Relaxed surfaces of HfN2Zn (P3m1)

Miller indices refer to the conventional cell with roughly a = 3.3 Å, c = 5.3 Å. A slab's termination, or an adsorbate's site, needn't be the most stable one. Unless it was free, the lattice is the bulk crystal's, which may come from another functional.

A (11-20) slab with C added as an adsorbate (1 C, 5 Hf, 10 N and 5 Zn atoms), relaxed in r2SCAN with the first 12 atoms held:
21
Lattice="5.2808 0 0 0 5.6222 0 0 0 21.4919" pbc="T T F"
Zn 2.571 3.008 6.069
N 1.014 3.98 6.186
N 3.971 1.814 6.336
Hf 5.203 0.078 6.43
N 1.055 1.044 7.795
Hf 0.028 2.943 7.761
N 4.123 4.81 7.929
Zn 2.984 0.945 7.957
Hf 0.206 0.077 9.496
N 4.015 1.975 9.496
N 1.076 3.804 9.496
Zn 2.994 3.758 9.496
Zn 2.998 0.957 11.133
Hf 5.255 2.927 11.122
N 4.134 4.822 11.052
N 1.079 1.015 11.163
Hf 0.002 0.135 12.602
N 4.103 1.827 12.679
N 1.104 3.789 12.712
Zn 3.221 3.258 13.447
C 1.727 4.541 13.527

A (11-20) slab (5 Hf, 10 N and 5 Zn atoms), relaxed in r2SCAN with the first 12 atoms held:
20
Lattice="5.2808 0 0 0 5.6222 0 0 0 21.4919" pbc="T T F"
Zn 2.571 3.008 6.069
N 1.014 3.98 6.186
N 3.971 1.814 6.336
Hf 5.203 0.078 6.43
N 1.055 1.044 7.795
Hf 0.028 2.943 7.761
N 4.123 4.81 7.929
Zn 2.984 0.945 7.957
Hf 0.206 0.077 9.496
N 4.015 1.975 9.496
N 1.076 3.804 9.496
Zn 2.994 3.758 9.496
Zn 2.984 0.944 11.033
N 4.124 4.809 11.063
N 1.055 1.043 11.197
Hf 0.027 2.941 11.233
Hf 5.202 0.076 12.562
N 3.97 1.812 12.657
N 1.013 3.979 12.807
Zn 2.569 3.007 12.924
